Relaxed surfaces of Zn2SnGeAs4 (I-4)

Miller indices refer to the conventional cell with roughly a = 5.9 Å, c = 11.6 Å. A slab's termination, or an adsorbate's site, needn't be the most stable one. Unless it was free, the lattice is the bulk crystal's, which may come from another functional.

A (114) slab (20 As, 5 Ge, 5 Sn and 10 Zn atoms), relaxed in r2SCAN+rVV10 with the first 16 atoms held:
40
Lattice="8.1222 0 0 4.0611 9.9362 0 0 0 24.8173" pbc="T T F"
As 8.134 4.159 10.541
Sn 4.061 6.593 10.649
Zn 8.122 6.593 10.649
As 4.05 3.991 10.66
Zn 6.092 9.902 11.819
Ge 10.153 9.902 11.819
As 6.194 7.443 11.874
As 10.05 7.461 11.86
As 4.072 0.84 12.88
As 8.111 0.671 12.999
Zn 4.061 3.274 12.988
Sn 8.122 3.274 12.988
As 2.133 4.123 14.213
As 5.989 4.141 14.2
Ge 6.092 6.582 14.158
Zn 10.153 6.582 14.158
As 2.758 3.962 7.101
As 5.256 4.029 7.134
Ge 5.894 6.239 7.685
Zn 10.138 6.18 7.658
Sn 4.074 0.095 7.772
As 8.017 7.27 8.232
As 3.974 7.615 8.179
Zn 0.077 0.004 8.882
Ge 2.101 3.299 9.424
As 6.05 0.791 9.495
As 2.169 0.854 9.516
Zn 6.06 3.272 9.468
As 4.079 7.37 15.324
As 8.123 7.378 15.291
Sn 4.098 0.107 15.401
Zn 4.04 9.874 15.377
Ge 1.937 3.189 16.474
Zn 6.181 3.214 16.511
As 1.918 0.758 16.69
As 6.206 0.799 16.753
Zn 7.727 5.878 17.1
Sn 4.931 5.941 17.43
As 3.963 3.602 17.846
As 8.205 3.766 17.959

A (114) slab (20 As, 5 Ge, 5 Sn and 10 Zn atoms), relaxed in r2SCAN+rVV10 with the first 16 atoms held:
40
Lattice="8.1222 0 0 4.0611 9.9362 0 0 0 24.8173" pbc="T T F"
As 8.134 4.159 10.541
Sn 4.061 6.593 10.649
Zn 8.122 6.593 10.649
As 4.05 3.991 10.66
Zn 6.092 9.902 11.819
Ge 10.153 9.902 11.819
As 6.194 7.443 11.874
As 10.05 7.461 11.86
As 4.072 0.84 12.88
As 8.111 0.671 12.999
Zn 4.061 3.274 12.988
Sn 8.122 3.274 12.988
As 2.133 4.123 14.213
As 5.989 4.141 14.2
Ge 6.092 6.582 14.158
Zn 10.153 6.582 14.158
As 2.758 3.955 7.106
As 5.257 4.02 7.137
Ge 5.896 6.233 7.682
Zn 10.141 6.176 7.662
Sn 4.077 0.084 7.779
As 8.018 7.259 8.235
As 3.977 7.611 8.176
Zn 4.143 9.931 8.893
Ge 2.1 3.296 9.429
As 6.054 0.79 9.5
As 2.176 0.852 9.524
Zn 6.061 3.272 9.468
As 4.071 7.335 15.31
As 8.133 7.333 15.307
Sn 4.005 0.032 15.397
Zn 4.285 9.771 15.398
As 6.311 0.982 16.055
Ge 1.97 3.219 16.497
Zn 6.19 3.333 16.572
As 1.973 0.787 16.774
Zn 7.701 5.894 17.177
Sn 4.971 6.001 17.453
As 3.965 3.688 17.846
As 8.235 3.768 17.972
